Relaxed crystal structures

Mn2TiS4 (Cm), relaxed in r2SCAN:
{"group": "Cm", "cell": {"a": 13.14, "b": 3.52, "c": 6.229, "beta": 117.42}, "sites": [["Mn", "2a", 0, 0, 0], ["Mn", "2a", 0.2598, 0, 0.2814], ["Ti", "2a", 0.5277, 0, 0.5589], ["S", "2a", 0.1451, 0, 0.8146], ["S", "2a", 0.3934, 0, 0.7144], ["S", "2a", 0.6304, 0, 0.3027], ["S", "2a", 0.901, 0, 0.2606]]}

Rb2Cr3Te6 (C2/m), relaxed in r2SCAN:
{"group": "C2/m", "cell": {"a": 6.912, "b": 11.918, "c": 9.003, "beta": 104.63}, "sites": [["Rb", "4g", 0, 0.1669, 0], ["Cr", "2c", 0, 0, 0.5], ["Cr", "4h", 0, 0.3325, 0.5], ["Te", "4i", 0.2778, 0, 0.3251], ["Te", "8j", 0.2259, 0.1654, 0.6747]]}

Fe2CoAl (P4/nmm), relaxed in r2SCAN:
{"group": "P4/nmm", "origin": 2, "cell": {"a": 3.989, "c": 5.905}, "sites": [["Co", "2a", 0.75, 0.25, 0], ["Fe", "2b", 0.75, 0.25, 0.5], ["Al", "2c", 0.25, 0.25, 0.2367], ["Fe", "2c", 0.25, 0.25, 0.7576]]}
